Relaxed structures from a DFT study of an O vacancy near the interface of orthorhombic Hf0.5Zr0.5O2(100) on amorphous SiO2

They can include metastable forms and reference structures, such as a clean host or a free molecule. Learned potentials proposed many of the starting structures, and made any amorphous part.

A periodic cell (Hf25O173Si37Zr25), relaxed in r2SCAN:
260
Lattice="11.3069 0 0 0.0483 11.343 0 0 0 25.8547" pbc="T T T"
O 9.703 7.965 0.01
O 11.182 10.251 0.035
O 6.705 1.045 0.144
O 2.972 5.853 0.109
O 4.983 7.582 0.242
O 7.282 8.833 0.242
O 9.272 1.916 0.288
O 0.38 6.767 0.306
O 2.455 10.886 0.355
Zr 2.428 1.839 0.96
Zr 9.098 4.127 0.951
Hf 1.093 4.952 0.952
Hf 3.567 9.245 1.034
Zr 11.298 8.593 1.198
Zr 4.684 5.716 1.315
Zr 6.828 10.683 1.267
Hf 10.455 0.617 1.429
Hf 5.915 2.795 1.354
Hf 8.232 7.395 1.397
O 8.793 10.749 1.734
O 4.261 1.624 1.769
O 10.901 3.695 1.824
O 6.611 6.178 1.848
O 1.861 8.436 1.873
O 7.669 3.333 2.429
O 2.007 3.426 2.447
O 5.32 10.11 2.408
O 0.921 1.104 2.455
O 8.904 5.61 2.58
O 9.906 7.932 2.562
O 6.481 1.041 2.746
O 3.201 5.614 2.655
O 4.14 7.987 2.696
O 11.034 10.244 2.682
O 5.26 4.083 2.942
O 0.694 6.13 2.934
O 7.478 8.68 2.953
O 3.002 10.774 3.034
O 9.775 1.628 3.101
Zr 4.599 0.53 3.618
Zr 0.249 2.861 3.623
Zr 2.427 7.349 3.629
Zr 7.06 5.139 3.658
Zr 9.266 9.709 3.721
Hf 7.941 1.824 4.02
Hf 3.41 4.104 4.021
Hf 10.31 6.312 4.017
Hf 5.645 8.617 3.966
Hf 1.255 10.902 3.98
O 3.498 2.016 4.455
O 10.323 4.251 4.515
O 5.816 6.549 4.457
O 1.239 8.814 4.494
O 8.085 11.11 4.522
O 0.504 1.298 5.034
O 5.059 10.359 5.039
O 7.287 3.571 5.055
O 2.75 5.83 5.129
O 9.57 8.106 5.057
O 1.672 3.574 5.234
O 8.467 5.845 5.22
O 6.183 1.312 5.342
O 3.946 8.096 5.28
O 10.706 10.4 5.274
O 4.69 4.269 5.699
O 0.185 6.536 5.72
O 6.964 8.828 5.677
O 2.467 11.098 5.725
O 9.164 2.029 5.759
Zr 2.309 1.818 6.29
Zr 9.106 4.097 6.304
Zr 4.576 6.362 6.291
Zr 0.075 8.65 6.274
Zr 6.853 10.906 6.296
Hf 10.366 0.649 6.616
Hf 8.125 7.444 6.594
Hf 3.651 9.698 6.621
Hf 5.856 2.896 6.666
Hf 1.364 5.151 6.667
O 6.434 6.246 7.105
O 1.928 8.571 7.13
O 4.139 1.753 7.189
O 10.949 3.989 7.166
O 8.681 10.85 7.176
O 0.826 1.148 7.606
O 9.894 7.972 7.647
O 7.623 3.45 7.724
O 3.149 5.672 7.702
O 5.407 10.251 7.671
O 8.783 5.706 7.847
O 11.039 10.236 7.832
O 1.995 3.41 7.946
O 4.281 7.999 7.875
O 6.53 1.177 7.989
O 7.515 8.578 8.331
O 9.765 1.77 8.429
O 5.236 3.973 8.423
O 0.754 6.28 8.35
O 3.065 10.834 8.384
Zr 6.944 5.241 8.921
Zr 2.508 7.453 8.891
Zr 9.218 9.759 8.895
Zr 4.749 0.66 8.977
Zr 0.178 2.905 8.962
Hf 10.211 6.447 9.187
Hf 1.218 10.849 9.151
Hf 5.703 8.727 9.3
Hf 7.932 1.95 9.36
Hf 3.423 4.063 9.36
O 5.695 6.629 9.688
O 1.208 8.79 9.651
O 10.307 4.379 9.825
O 3.527 1.99 9.997
O 8.281 11.298 9.976
O 0.63 1.234 10.122
O 9.609 8.18 10.242
O 2.727 5.847 10.27
O 5.152 10.483 10.273
O 7.301 3.726 10.421
O 8.411 6.004 10.408
O 10.713 10.407 10.371
O 6.187 1.479 10.646
O 1.6 3.568 10.641
O 3.895 8.228 10.555
O 7.026 8.973 10.949
O 11.313 6.572 11.026
O 4.662 4.318 11.062
O 2.256 10.856 11.131
O 9.166 2.23 11.154
Zr 2.181 1.574 11.53
Zr 9.045 4.306 11.505
Zr 4.458 6.427 11.465
Zr 0.147 8.694 11.457
Hf 10.004 0.438 11.68
Zr 6.751 10.984 11.697
Hf 8.247 7.587 11.846
Hf 1.233 5.292 11.867
Hf 5.908 3.067 12.126
O 6.394 6.406 12.165
O 1.844 8.249 12.295
Hf 3.367 9.536 12.313
O 10.868 4.016 12.53
O 0.272 1.504 12.627
O 8.479 11.133 12.608
O 3.011 5.827 12.852
O 9.901 8.214 12.893
O 3.481 0.999 12.975
O 8.788 5.838 13.005
O 10.993 10.359 12.957
O 5.183 10.403 13.108
O 6.094 1.29 13.159
O 7.455 3.837 13.241
O 4.624 7.772 13.197
O 1.897 3.293 13.284
Si 0.281 2.894 13.429
O 7.302 8.323 13.54
O 4.535 3.437 13.593
Si 6.118 7.273 13.581
Si 4.802 0.518 13.8
O 0.799 5.875 13.793
Si 10.351 9.308 14.029
Si 7.821 5.181 14.157
O 2.716 9.885 14.178
Si 2.28 6.139 14.342
Si 3.164 3.522 14.402
O 6.501 6.056 14.63
O 0.32 8.738 14.827
O 11.04 2.698 14.887
O 9.22 9.626 15.14
O 2.888 4.898 15.196
O 2.55 7.459 15.205
Si 1.891 8.945 15.184
O 4.758 0.672 15.427
O 2.857 2.355 15.489
O 8.708 4.985 15.489
O 0.371 0.289 15.978
Si 11.071 1.763 16.204
Si 4.096 1.83 16.382
O 9.536 7.358 16.441
O 5.056 3.148 16.545
O 9.519 1.566 16.611
Si 9.232 8.949 16.628
Si 9.428 5.771 16.722
O 1.809 9.556 16.703
O 10.822 5.01 17.052
Si 0.568 10.493 17.15
O 0.557 2.623 17.321
O 7.5 3.064 17.328
O 7.805 9.146 17.423
O 10.472 9.68 17.401
Si 6.04 3.574 17.756
O 3.67 1.396 17.891
Si 8.706 2.163 17.869
Si 11.098 3.807 18.12
O 6.098 5.153 18.14
O 8.643 5.569 18.104
O 0.883 11.322 18.507
O 8.088 0.935 18.702
O 9.744 3.096 18.707
Si 7.096 8.907 18.891
Si 7.343 5.802 18.994
O 5.563 2.744 19.059
O 5.484 9.062 19.178
O 0.687 4.322 19.334
O 7.322 7.371 19.294
Si 4.255 1.841 19.357
O 1.302 6.895 19.686
O 7.821 9.936 19.907
Si 8.466 0.043 19.991
Si 0.337 10.933 19.979
O 4.714 0.523 20.147
O 0.575 9.357 20.085
O 10.091 11.237 20.1
O 3.3 2.649 20.407
O 7.48 5.037 20.403
Si 1.182 5.429 20.367
O 3.113 8.722 20.417
Si 1.579 8.223 20.579
Si 4.72 8.786 20.607
O 2.651 5.095 20.919
O 1.019 0.419 21.137
O 5.091 4.35 21.227
O 7.994 0.84 21.288
O 5.232 7.431 21.339
Si 3.576 3.9 21.439
Si 4.704 0.147 21.727
Si 6.606 4.596 21.684
O 0.2 5.513 21.657
O 5.103 9.925 21.702
O 1.121 7.917 22.109
O 7.246 3.236 22.244
O 3.279 0.385 22.393
Si 7.249 1.644 22.434
Si 1.706 0.62 22.569
O 5.752 1.054 22.559
O 6.553 5.753 22.82
Si 0.489 6.598 22.834
Si 5.507 6.994 22.878
O 3.363 3.668 23.035
O 1.402 2.099 23.153
O 4.131 6.616 23.623
O 10.437 6.765 23.685
O 6.193 8.188 23.75
O 1.23 10.892 23.677
O 8.096 1.404 23.796
O 1.647 6.148 23.853
Si 2.496 2.837 24.133
Si 2.882 6.851 24.655
O 3.339 1.754 24.972
O 2.701 8.374 25.17
Si 7.891 1.905 25.291
Si 10.21 6.432 25.271
Si 5.893 8.625 25.261
Si 1.137 11.08 25.266
O 1.821 3.55 25.477
O 10.682 4.789 25.526
O 7.344 3.402 25.647
O 5.203 10.049 25.629
O 0.588 1.206 25.781
O 8.64 5.892 25.803

A periodic cell (Hf25O173Si37Zr25, charge +2), relaxed in r2SCAN:
260
Lattice="11.3069 0 0 0.0483 11.343 0 0 0 25.8547" pbc="T T T"
O 9.753 7.922 0.019
O 3.194 5.796 0.093
O 11.184 10.217 0.074
O 6.748 0.975 0.234
O 5.058 7.671 0.226
O 7.344 8.858 0.167
O 9.241 1.977 0.305
O 0.459 6.756 0.316
O 2.449 10.915 0.27
Zr 2.37 1.809 0.958
Zr 9.114 4.135 0.952
Hf 1.135 4.946 1.005
Hf 3.554 9.32 0.96
Zr 11.312 8.551 1.247
Hf 8.238 7.378 1.338
Zr 6.837 10.569 1.312
Hf 10.424 0.61 1.434
Hf 5.976 2.583 1.512
Zr 4.628 6.13 1.539
O 4.205 1.622 1.805
O 6.643 6.114 1.762
O 8.783 10.774 1.76
O 10.906 3.746 1.864
O 1.903 8.486 1.878
O 1.997 3.381 2.44
O 5.248 10.088 2.412
O 0.879 1.091 2.46
O 7.656 3.298 2.504
O 5.125 4.149 2.612
O 3.01 5.62 2.618
O 8.891 5.604 2.569
O 4.175 7.86 2.605
O 9.843 7.942 2.563
O 11.009 10.234 2.691
O 6.424 1.054 2.782
O 0.634 6.246 2.945
O 7.419 8.726 2.854
O 2.944 10.768 3.005
O 9.762 1.631 3.108
Zr 7.088 5.122 3.649
Zr 4.486 0.485 3.666
Zr 0.21 2.856 3.65
Zr 2.355 7.375 3.664
Zr 9.255 9.709 3.734
Hf 3.356 4.107 3.999
Hf 10.267 6.333 4.043
Hf 5.652 8.627 3.981
Hf 1.198 10.912 4.003
Hf 7.953 1.806 4.091
O 5.767 6.521 4.331
O 3.495 2.045 4.449
O 10.3 4.264 4.519
O 1.194 8.829 4.492
O 8.046 11.095 4.512
O 5.051 10.352 5.046
O 0.481 1.302 5.053
O 7.255 3.576 5.05
O 2.725 5.834 5.106
O 9.539 8.112 5.066
O 1.654 3.582 5.21
O 8.421 5.851 5.192
O 3.921 8.102 5.216
O 10.684 10.408 5.279
O 6.188 1.305 5.368
O 4.696 4.269 5.601
O 6.941 8.797 5.622
O 0.164 6.547 5.718
O 2.498 11.124 5.675
O 9.156 2.033 5.767
Zr 2.29 1.831 6.311
Zr 9.084 4.108 6.328
Zr 4.545 6.358 6.274
Zr 0.041 8.655 6.311
Zr 6.833 10.909 6.329
Hf 8.099 7.443 6.614
Hf 3.628 9.7 6.632
Hf 10.352 0.65 6.658
Hf 5.829 2.9 6.672
Hf 1.335 5.157 6.676
O 6.405 6.232 7.057
O 1.911 8.578 7.105
O 4.117 1.762 7.18
O 10.928 3.99 7.16
O 8.666 10.845 7.167
O 0.827 1.138 7.615
O 9.875 7.965 7.65
O 7.604 3.443 7.712
O 3.135 5.674 7.667
O 5.388 10.245 7.67
O 8.759 5.709 7.83
O 4.266 7.992 7.834
O 11.015 10.239 7.841
O 1.971 3.417 7.934
O 6.504 1.177 7.989
O 0.739 6.282 8.338
O 7.485 8.581 8.291
O 9.752 1.768 8.422
O 5.206 3.982 8.39
O 3.045 10.828 8.362
Zr 6.921 5.233 8.926
Zr 2.499 7.45 8.892
Zr 9.19 9.756 8.919
Zr 4.733 0.657 8.997
Zr 0.166 2.904 8.983
Hf 10.197 6.438 9.2
Hf 1.207 10.846 9.174
Hf 5.68 8.722 9.305
Hf 7.915 1.943 9.373
Hf 3.407 4.049 9.374
O 1.192 8.784 9.633
O 5.68 6.625 9.659
O 10.292 4.374 9.818
O 3.502 1.985 9.987
O 8.251 11.292 9.953
O 0.598 1.234 10.134
O 9.596 8.173 10.233
O 2.711 5.84 10.251
O 5.123 10.478 10.277
O 7.284 3.723 10.405
O 8.396 5.998 10.395
O 10.694 10.4 10.374
O 3.882 8.217 10.518
O 6.168 1.472 10.643
O 1.587 3.562 10.639
O 7.026 8.973 10.909
O 4.655 4.314 11.042
O 11.299 6.563 11.02
O 9.15 2.222 11.147
O 2.238 10.856 11.121
Zr 9.025 4.3 11.512
Zr 4.437 6.422 11.458
Zr 0.141 8.687 11.463
Zr 2.162 1.571 11.551
Hf 10.013 0.438 11.694
Zr 6.739 10.977 11.707
Hf 8.238 7.587 11.845
Hf 1.214 5.285 11.882
Hf 5.89 3.062 12.143
O 6.374 6.418 12.143
O 1.848 8.238 12.266
Hf 3.362 9.537 12.321
O 10.849 4.008 12.537
O 0.265 1.505 12.639
O 8.473 11.125 12.589
O 3.003 5.818 12.844
O 9.893 8.217 12.886
O 3.479 0.988 12.964
O 8.77 5.842 12.989
O 10.998 10.352 12.95
O 5.181 10.399 13.109
O 6.086 1.285 13.161
O 7.443 3.845 13.227
O 4.607 7.783 13.169
O 1.879 3.293 13.291
Si 0.263 2.893 13.454
O 7.281 8.341 13.509
O 4.514 3.436 13.579
Si 6.101 7.284 13.565
Si 4.796 0.511 13.811
O 0.795 5.877 13.793
Si 10.356 9.305 14.031
Si 7.81 5.189 14.154
O 2.704 9.886 14.162
Si 2.279 6.137 14.343
Si 3.151 3.518 14.41
O 6.489 6.069 14.61
O 0.33 8.722 14.807
O 11.016 2.68 14.904
O 9.234 9.641 15.138
O 2.884 4.898 15.195
O 2.567 7.462 15.187
Si 1.894 8.941 15.183
O 4.743 0.662 15.431
O 2.852 2.348 15.486
O 8.707 4.989 15.47
O 0.382 0.289 16.007
Si 11.069 1.757 16.238
Si 4.088 1.827 16.391
O 9.548 7.365 16.402
O 5.062 3.134 16.539
Si 9.251 8.952 16.625
O 9.526 1.55 16.669
Si 9.438 5.78 16.699
O 1.822 9.547 16.695
O 10.83 5.018 17.029
Si 0.587 10.481 17.167
O 0.565 2.631 17.334
O 7.505 3.068 17.347
O 7.825 9.156 17.409
O 10.494 9.664 17.408
Si 6.037 3.57 17.758
O 3.643 1.409 17.897
Si 8.714 2.186 17.913
Si 11.112 3.833 18.117
O 6.091 5.153 18.127
O 8.642 5.591 18.071
O 0.934 11.273 18.535
O 9.76 3.138 18.721
O 8.083 0.988 18.782
Si 7.127 8.923 18.88
Si 7.342 5.813 18.961
O 5.542 2.746 19.062
O 5.52 9.12 19.167
O 0.721 4.372 19.309
O 7.312 7.379 19.273
Si 4.231 1.851 19.362
O 1.318 6.948 19.711
O 7.886 9.926 19.897
Si 8.496 0.047 20.021
Si 0.368 10.96 20.014
O 10.127 11.295 20.105
O 4.652 0.522 20.154
O 0.586 9.394 20.247
O 3.3 2.665 20.437
O 7.503 5.037 20.363
Si 1.232 5.461 20.35
O 3.149 8.773 20.414
Si 1.63 8.252 20.627
Si 4.759 8.83 20.587
O 2.715 5.139 20.886
O 1.058 0.506 21.134
O 5.131 4.341 21.256
O 5.269 7.457 21.296
O 8.014 0.767 21.367
Si 3.604 3.93 21.435
Si 4.7 0.16 21.733
Si 6.658 4.602 21.656
O 0.286 5.495 21.675
O 5.152 9.949 21.705
O 7.314 3.246 22.218
O 1.268 7.876 22.173
Si 7.248 1.657 22.428
O 3.292 0.335 22.468
O 5.728 1.123 22.533
Si 1.723 0.626 22.578
O 6.621 5.778 22.782
Si 5.57 7.011 22.817
Si 0.593 6.562 22.856
O 3.368 3.722 23.043
O 1.465 2.081 23.243
O 4.206 6.632 23.587
O 10.531 6.743 23.696
O 6.235 8.222 23.696
O 1.164 10.887 23.65
O 8.034 1.436 23.838
O 1.72 6.082 23.914
Si 2.559 2.874 24.158
Si 2.984 6.802 24.639
O 3.466 1.885 25.061
O 2.769 8.321 25.187
Si 5.945 8.691 25.185
Si 1.075 11.069 25.232
Si 7.84 1.912 25.327
Si 10.275 6.406 25.264
O 1.844 3.556 25.528
O 10.716 4.776 25.567
O 5.247 10.098 25.606
O 0.549 1.197 25.775
O 7.196 3.366 25.761
O 8.669 5.866 25.766

A periodic cell (Hf25O173Si37Zr25, charge +2), relaxed in r2SCAN:
260
Lattice="11.3069 0 0 0.0483 11.343 0 0 0 25.8547" pbc="T T T"
O 6.121 7.357 0.138
O 11.125 10.23 0.059
O 6.663 0.954 0.239
O 2.415 10.841 0.197
O 9.184 1.933 0.336
O 0.43 6.725 0.388
Zr 2.339 1.845 0.969
Zr 9.015 4.121 0.982
Hf 0.994 4.905 1.174
Hf 8.021 7.347 1.158
Zr 11.202 8.541 1.236
Hf 3.542 9.469 1.225
Zr 4.693 6.176 1.298
Zr 6.838 10.585 1.365
Hf 10.4 0.62 1.474
Hf 5.901 2.602 1.523
O 4.143 1.579 1.832
O 6.633 5.872 1.843
O 1.821 8.525 1.849
O 10.826 3.679 1.926
O 8.748 10.844 1.873
O 2.933 5.633 2.279
O 0.874 1.06 2.489
O 7.615 3.256 2.527
O 1.92 3.361 2.505
O 4.215 7.867 2.546
O 9.743 7.943 2.535
O 5.209 10.151 2.477
O 8.869 5.585 2.56
O 5.056 4.09 2.68
O 7.313 8.703 2.735
O 10.973 10.215 2.688
O 6.361 1.079 2.81
O 0.592 6.189 2.975
O 2.926 10.701 2.982
O 9.749 1.607 3.164
Zr 2.342 7.344 3.554
Zr 4.487 0.503 3.737
Zr 0.157 2.823 3.723
Zr 7.046 5.089 3.692
Zr 9.223 9.682 3.724
Hf 3.338 4.107 3.907
Hf 10.184 6.336 4.024
Hf 5.628 8.611 3.994
Hf 1.172 10.871 4.005
Hf 7.92 1.778 4.098
O 3.457 2.063 4.448
O 5.769 6.531 4.365
O 10.261 4.253 4.544
O 1.185 8.777 4.465
O 7.988 11.062 4.516
O 2.727 5.808 4.951
O 0.463 1.259 5.083
O 7.237 3.528 5.084
O 9.503 8.088 5.061
O 5.029 10.328 5.074
O 1.622 3.567 5.231
O 8.398 5.824 5.208
O 3.884 8.086 5.184
O 10.665 10.371 5.265
O 6.122 1.278 5.368
O 4.669 4.256 5.581
O 6.938 8.783 5.606
O 2.513 11.119 5.638
O 0.13 6.526 5.706
O 9.136 2 5.779
Zr 4.531 6.334 6.231
Zr 2.271 1.831 6.316
Zr 9.061 4.08 6.343
Zr 11.333 8.614 6.294
Zr 6.813 10.891 6.339
Hf 1.292 5.139 6.639
Hf 8.074 7.422 6.619
Hf 3.609 9.675 6.627
Hf 10.337 0.62 6.668
Hf 5.796 2.894 6.671
O 6.378 6.213 7.06
O 1.889 8.566 7.091
O 4.093 1.752 7.188
O 10.909 3.971 7.171
O 8.651 10.82 7.162
O 0.817 1.117 7.629
O 3.083 5.678 7.584
O 9.855 7.943 7.642
O 7.576 3.423 7.728
O 5.369 10.222 7.68
O 8.737 5.686 7.835
O 4.249 7.97 7.82
O 11.002 10.215 7.836
O 1.951 3.404 7.939
O 6.483 1.157 7.982
O 0.716 6.266 8.326
O 7.464 8.561 8.286
O 3.026 10.811 8.35
O 9.738 1.748 8.423
O 5.175 3.98 8.38
Zr 6.907 5.215 8.928
Zr 2.479 7.42 8.867
Zr 9.174 9.734 8.916
Zr 4.718 0.63 8.997
Zr 0.154 2.884 8.989
Hf 10.183 6.419 9.196
Hf 1.191 10.83 9.172
Hf 5.659 8.703 9.303
Hf 7.897 1.922 9.373
Hf 3.39 4.01 9.376
O 1.189 8.768 9.624
O 5.67 6.609 9.658
O 10.287 4.358 9.825
O 8.22 11.268 9.931
O 3.482 1.96 9.984
O 0.569 1.212 10.154
O 2.708 5.81 10.223
O 9.588 8.153 10.227
O 5.098 10.456 10.288
O 7.273 3.705 10.412
O 8.386 5.979 10.395
O 10.677 10.381 10.368
O 3.868 8.19 10.508
O 6.154 1.453 10.641
O 1.571 3.538 10.643
O 7.014 8.954 10.902
O 4.646 4.287 11.038
O 11.295 6.547 11.014
O 9.142 2.203 11.142
O 2.232 10.844 11.118
Zr 4.434 6.397 11.446
Zr 9.019 4.283 11.513
Zr 0.14 8.669 11.452
Zr 2.151 1.553 11.56
Hf 10.03 0.431 11.693
Zr 6.738 10.959 11.702
Hf 8.236 7.575 11.842
Hf 1.202 5.265 11.879
Hf 5.895 3.049 12.148
O 6.371 6.394 12.14
O 1.844 8.227 12.262
Hf 3.367 9.517 12.302
O 10.84 3.99 12.559
O 8.48 11.105 12.568
O 0.261 1.498 12.67
O 2.99 5.809 12.826
O 9.894 8.213 12.883
O 11.019 10.342 12.936
O 3.485 0.996 12.96
O 8.774 5.836 12.978
O 5.176 10.39 13.104
O 6.09 1.273 13.164
O 7.456 3.832 13.233
O 4.607 7.763 13.158
O 1.887 3.294 13.282
Si 0.274 2.89 13.481
O 7.276 8.326 13.503
O 4.528 3.444 13.58
Si 6.1 7.263 13.559
Si 4.794 0.5 13.808
O 0.791 5.871 13.789
Si 10.375 9.302 14.02
O 2.711 9.884 14.145
Si 7.827 5.182 14.154
Si 2.277 6.138 14.33
Si 3.16 3.526 14.4
O 6.502 6.056 14.61
O 0.344 8.72 14.803
O 11.097 2.695 14.958
O 9.267 9.669 15.129
O 2.891 4.904 15.184
O 2.577 7.461 15.169
Si 1.909 8.942 15.172
O 4.734 0.654 15.428
O 2.862 2.36 15.479
O 8.751 5.001 15.455
O 0.464 0.33 16.108
Si 11.139 1.795 16.309
Si 4.096 1.834 16.381
O 9.561 7.39 16.4
O 5.099 3.118 16.52
Si 9.288 8.984 16.616
O 9.591 1.586 16.719
Si 9.466 5.802 16.689
O 1.856 9.536 16.689
O 10.86 5.052 17.052
Si 0.645 10.472 17.215
O 0.611 2.683 17.416
O 7.534 3.069 17.365
O 7.864 9.239 17.381
O 10.537 9.671 17.413
Si 6.058 3.569 17.748
O 3.626 1.455 17.888
Si 8.757 2.216 17.951
O 8.648 5.596 18.041
O 6.094 5.157 18.094
Si 11.137 3.893 18.173
O 1.022 11.167 18.626
O 8.134 1.014 18.82
O 9.782 3.188 18.762
Si 7.155 8.981 18.837
Si 7.34 5.843 18.911
O 5.546 2.762 19.057
O 5.556 9.24 19.116
O 7.301 7.418 19.155
Si 4.216 1.891 19.353
O 0.716 4.462 19.376
O 1.285 7.021 19.858
O 7.931 9.932 19.895
Si 8.541 0.052 20.047
O 4.585 0.542 20.132
Si 0.424 10.984 20.114
O 10.171 11.277 20.12
O 7.52 5.085 20.32
Si 1.328 5.502 20.417
O 3.225 8.761 20.437
O 3.328 2.716 20.455
Si 4.833 8.919 20.548
O 0.684 9.473 20.568
O 2.873 5.212 20.781
Si 1.72 8.28 20.789
O 1.056 0.665 21.16
O 5.489 7.575 21.182
O 5.214 4.336 21.34
O 8.052 0.768 21.395
Si 3.668 3.982 21.438
Si 4.682 0.234 21.719
Si 6.748 4.648 21.656
O 5.166 10.032 21.695
O 0.565 5.415 21.854
O 7.431 3.292 22.201
O 1.494 7.826 22.343
Si 7.273 1.704 22.413
O 3.29 0.399 22.497
O 5.724 1.237 22.454
Si 1.722 0.727 22.613
O 6.762 5.877 22.731
Si 5.762 7.153 22.709
O 3.343 3.806 23.04
Si 0.84 6.501 23.025
O 1.478 2.16 23.326
O 4.318 6.827 23.354
O 6.37 8.397 23.581
O 1.124 10.959 23.64
O 10.723 6.668 23.768
O 7.979 1.44 23.855
O 1.954 6.064 24.141
Si 2.584 2.976 24.213
Si 3.436 6.48 24.643
O 3.468 1.946 25.099
Si 6.219 8.727 25.133
Si 1.02 11.09 25.228
Si 10.282 6.342 25.296
Si 7.784 1.879 25.354
O 4.123 5.257 25.497
O 1.883 3.648 25.617
O 10.679 4.722 25.643
O 8.634 5.798 25.712
O 0.54 1.216 25.81
O 7.158 3.34 25.791
O 3.486 7.647 25.809
O 9.697 7.845 25.838
O 7.605 9.256 25.848
O 5.187 9.822 25.763
